Relaxed crystal structures

Nb3C (P-31m), relaxed in r2SCAN:
{"group": "P-31m", "cell": {"a": 5.376, "c": 4.953}, "sites": [["Nb", "6k", 0.343, 0, 0.2561], ["C", "2c", "1/3", "2/3", 0]]}

Nb3C (Pnma), relaxed in r2SCAN:
{"group": "Pnma", "cell": {"a": 5.979, "b": 7.29, "c": 5.353}, "sites": [["Nb", "4c", 0.0334, 0.25, 0.8348], ["Nb", "8d", 0.1763, 0.0628, 0.334], ["C", "4c", 0.8668, 0.25, 0.4573]]}

Nb3C (I4/mmm), relaxed in r2SCAN:
{"group": "I4/mmm", "cell": {"a": 3.255, "c": 11.559}, "sites": [["C", "2a", 0, 0, 0], ["Nb", "2b", 0, 0, 0.5], ["Nb", "4e", 0, 0, 0.1813]]}

Nb3C (C2/m), relaxed in r2SCAN:
{"group": "C2/m", "cell": {"a": 15.394, "b": 3.217, "c": 4.992, "beta": 82.94}, "sites": [["Nb", "4i", 0.2634, 0, 0.2478], ["Nb", "4i", 0.9293, 0, 0.2874], ["Nb", "4i", 0.4145, 0, 0.777], ["C", "4i", 0.8351, 0, 0.0112]]}

Nb3C (C2/m), relaxed in r2SCAN:
{"group": "C2/m", "cell": {"a": 46.133, "b": 3.175, "c": 4.972, "beta": 91.95}, "sites": [["Nb", "4i", 0.2596, 0, 0.2523], ["Nb", "4i", 0.8178, 0, 0.2733], ["Nb", "4i", 0.2993, 0, 0.769], ["Nb", "4i", 0.3744, 0, 0.2622], ["Nb", "4i", 0.8597, 0, 0.7643], ["Nb", "4i", 0.9286, 0, 0.2065], ["Nb", "4i", 0.4201, 0, 0.7234], ["Nb", "4i", 0.4757, 0, 0.2427], ["Nb", "4i", 0.9757, 0, 0.7426], ["C", "4i", 0.7789, 0, 0.0086], ["C", "4i", 0.3379, 0, 0.526], ["C", "4i", 0.8955, 0, 0.5053]]}

Nb3C (Pmn21), relaxed in r2SCAN:
{"group": "Pmn2_1", "cell": {"a": 3.134, "b": 77.809, "c": 4.954}, "sites": [["Nb", "2a", 0, 0.0065, 0.2495], ["Nb", "2a", 0, 0.9585, 0.7329], ["Nb", "2a", 0, 0.0288, 0.7403], ["Nb", "2a", 0, 0.0768, 0.2237], ["Nb", "2a", 0, 0.9362, 0.2237], ["Nb", "2a", 0, 0.8881, 0.7404], ["Nb", "2a", 0, 0.0991, 0.7331], ["Nb", "2a", 0, 0.1471, 0.25], ["Nb", "2a", 0, 0.8659, 0.2499], ["Nb", "2a", 0, 0.8178, 0.7336], ["Nb", "2a", 0, 0.1694, 0.7408], ["Nb", "2a", 0, 0.2174, 0.2238], ["Nb", "2a", 0, 0.7955, 0.2241], ["Nb", "2a", 0, 0.7477, 0.7385], ["Nb", "2a", 0, 0.2398, 0.7324], ["Nb", "2a", 0, 0.287, 0.2468], ["Nb", "2a", 0, 0.7249, 0.2445], ["Nb", "2a", 0, 0.6792, 0.7631], ["Nb", "2a", 0, 0.3113, 0.7565], ["Nb", "2a", 0, 0.3531, 0.3267], ["Nb", "2a", 0, 0.6527, 0.3065], ["Nb", "2a", 0, 0.6188, 0.8134], ["Nb", "2a", 0, 0.3808, 0.8129], ["Nb", "2a", 0, 0.4103, 0.3126], ["Nb", "2a", 0, 0.5892, 0.3131], ["Nb", "2a", 0, 0.5596, 0.8115], ["Nb", "2a", 0, 0.4404, 0.8118], ["Nb", "2a", 0, 0.4702, 0.3117], ["Nb", "2a", 0, 0.5299, 0.3118], ["Nb", "2a", 0, 0.5, 0.8115], ["C", "2a", 0, 0.9823, 0.4951], ["C", "2a", 0, 0.0526, -0.0219], ["C", "2a", 0, 0.912, -0.0218], ["C", "2a", 0, 0.123, 0.4954], ["C", "2a", 0, 0.8417, 0.4956], ["C", "2a", 0, 0.1933, -0.0216], ["C", "2a", 0, 0.7714, -0.0214], ["C", "2a", 0, 0.2634, 0.495], ["C", "2a", 0, 0.7015, 0.4947], ["C", "2a", 0, 0.3329, 0.0215]]}

Nb3C (P21/m), relaxed in r2SCAN:
{"group": "P2_1/m", "cell": {"a": 77.838, "b": 3.132, "c": 4.958, "beta": 90.29}, "sites": [["Nb", "2e", 0.0064, 0.25, 0.2468], ["Nb", "2e", 0.0416, 0.75, 0.2405], ["Nb", "2e", 0.0286, 0.25, 0.7394], ["Nb", "2e", 0.0767, 0.25, 0.2601], ["Nb", "2e", 0.0639, 0.75, 0.7515], ["Nb", "2e", 0.1119, 0.75, 0.2722], ["Nb", "2e", 0.0989, 0.25, 0.7711], ["Nb", "2e", 0.147, 0.25, 0.2582], ["Nb", "2e", 0.1342, 0.75, 0.7646], ["Nb", "2e", 0.1822, 0.75, 0.2515], ["Nb", "2e", 0.1692, 0.25, 0.7505], ["Nb", "2e", 0.2172, 0.25, 0.2708], ["Nb", "2e", 0.2045, 0.75, 0.7625], ["Nb", "2e", 0.2523, 0.75, 0.2829], ["Nb", "2e", 0.2396, 0.25, 0.7815], ["Nb", "2e", 0.2871, 0.25, 0.275], ["Nb", "2e", 0.275, 0.75, 0.7783], ["Nb", "2e", 0.3215, 0.75, 0.2738], ["Nb", "2e", 0.3106, 0.25, 0.7794], ["Nb", "2e", 0.3532, 0.25, 0.2203], ["Nb", "2e", 0.3465, 0.75, 0.7395], ["Nb", "2e", 0.3812, 0.75, 0.2395], ["Nb", "2e", 0.3807, 0.25, 0.7396], ["Nb", "2e", 0.4103, 0.25, 0.2423], ["Nb", "2e", 0.4108, 0.75, 0.7419], ["Nb", "2e", 0.4404, 0.75, 0.2461], ["Nb", "2e", 0.4403, 0.25, 0.7458], ["Nb", "2e", 0.4702, 0.25, 0.2481], ["Nb", "2e", 0.4701, 0.75, 0.7479], ["Nb", "2e", 0.5, 0.75, 0.2499], ["C", "2e", 0.0175, 0.75, -0.0071], ["C", "2e", 0.0528, 0.25, 0.4958], ["C", "2e", 0.0878, 0.75, 0.5158], ["C", "2e", 0.1231, 0.25, 0.0186], ["C", "2e", 0.158, 0.75, 0.0041], ["C", "2e", 0.1934, 0.25, 0.507], ["C", "2e", 0.2283, 0.75, 0.5271], ["C", "2e", 0.2636, 0.25, 0.03], ["C", "2e", 0.2981, 0.75, 0.0209], ["C", "2e", 0.3329, 0.25, 0.5211]]}

Nb3C (C2/m), relaxed in r2SCAN:
{"group": "C2/m", "cell": {"a": 5.268, "b": 3.202, "c": 28.777, "beta": 93.33}, "sites": [["Nb", "4i", 0.3109, 0, 0.0431], ["Nb", "4i", 0.6733, 0, 0.1301], ["Nb", "4i", 0.2931, 0, 0.2165], ["Nb", "4i", 0.6569, 0, 0.3034], ["Nb", "4i", 0.2045, 0, 0.3862], ["Nb", "4i", 0.7352, 0, 0.4612], ["C", "4i", -0.0078, 0, 0.0866], ["C", "4i", -0.0249, 0, 0.2593]]}

Nb3C (C2/m), no spin, relaxed in r2SCAN:
{"group": "C2/m", "cell": {"a": 5.281, "b": 3.192, "c": 57.588, "beta": 92.55}, "sites": [["Nb", "4i", 0.3132, 0, 0.0216], ["Nb", "4i", 0.6675, 0, 0.065], ["Nb", "4i", 0.3196, 0, 0.1082], ["Nb", "4i", 0.6742, 0, 0.1517], ["Nb", "4i", 0.2872, 0, 0.1948], ["Nb", "4i", 0.6428, 0, 0.2382], ["Nb", "4i", 0.2803, 0, 0.2815], ["Nb", "4i", 0.637, 0, 0.3249], ["Nb", "4i", 0.177, 0, 0.3663], ["Nb", "4i", 0.701, 0, 0.404], ["Nb", "4i", 0.2217, 0, 0.4425], ["Nb", "4i", 0.7406, 0, 0.4808], ["C", "4i", 0.9906, 0, 0.0434], ["C", "4i", 0.9966, 0, 0.1299], ["C", "4i", 0.9653, 0, 0.2166], ["C", "4i", 0.9587, 0, 0.3029]]}

Nb2C (P-3m1), no spin, relaxed in r2SCAN:
{"group": "P-3m1", "cell": {"a": 3.133, "c": 4.983}, "sites": [["Nb", "2d", "1/3", "2/3", 0.2504], ["C", "1a", 0, 0, 0]]}

Nb3C (C2/m), relaxed in r2SCAN:
{"group": "C2/m", "cell": {"a": 10.806, "b": 3.199, "c": 69.846, "beta": 89.58}, "sites": [["Nb", "4i", 0.8372, 0, 0.0129], ["Nb", "4i", 0.5595, 0, 0.022], ["Nb", "4i", 0.2338, 0, 0.0479], ["Nb", "4i", 0.9561, 0, 0.0569], ["Nb", "4i", 0.6302, 0, 0.0828], ["Nb", "4i", 0.3526, 0, 0.0918], ["Nb", "4i", 0.0266, 0, 0.1177], ["Nb", "4i", 0.7489, 0, 0.1267], ["Nb", "4i", 0.423, 0, 0.1526], ["Nb", "4i", 0.1452, 0, 0.1617], ["Nb", "4i", 0.8199, 0, 0.1875], ["Nb", "4i", 0.5419, 0, 0.1967], ["Nb", "4i", 0.2172, 0, 0.2224], ["Nb", "4i", 0.9392, 0, 0.2317], ["Nb", "4i", 0.615, 0, 0.2573], ["Nb", "4i", 0.3364, 0, 0.2669], ["Nb", "4i", 0.0143, 0, 0.2922], ["Nb", "4i", 0.7351, 0, 0.3026], ["Nb", "4i", 0.418, 0, 0.327], ["Nb", "4i", 0.1418, 0, 0.3394], ["Nb", "4i", 0.8442, 0, 0.361], ["Nb", "4i", 0.5416, 0, 0.3727], ["Nb", "4i", 0.233, 0, 0.3882], ["Nb", "4i", 0.9377, 0, 0.4032], ["Nb", "4i", 0.6399, 0, 0.4181], ["Nb", "4i", 0.3407, 0, 0.4331], ["Nb", "4i", 0.0407, 0, 0.4478], ["Nb", "4i", 0.743, 0, 0.4628], ["Nb", "4i", 0.4466, 0, 0.4778], ["Nb", "4i", 0.1489, 0, 0.4927], ["C", "4i", 0.1984, 0, 0.0175], ["C", "4i", 0.595, 0, 0.0524], ["C", "4i", 0.9914, 0, 0.0873], ["C", "4i", 0.3877, 0, 0.1222], ["C", "4i", 0.784, 0, 0.1571], ["C", "4i", 0.1807, 0, 0.1921], ["C", "4i", 0.578, 0, 0.227], ["C", "4i", 0.9752, 0, 0.262], ["C", "4i", 0.3745, 0, 0.2969], ["C", "4i", 0.7778, 0, 0.332]]}
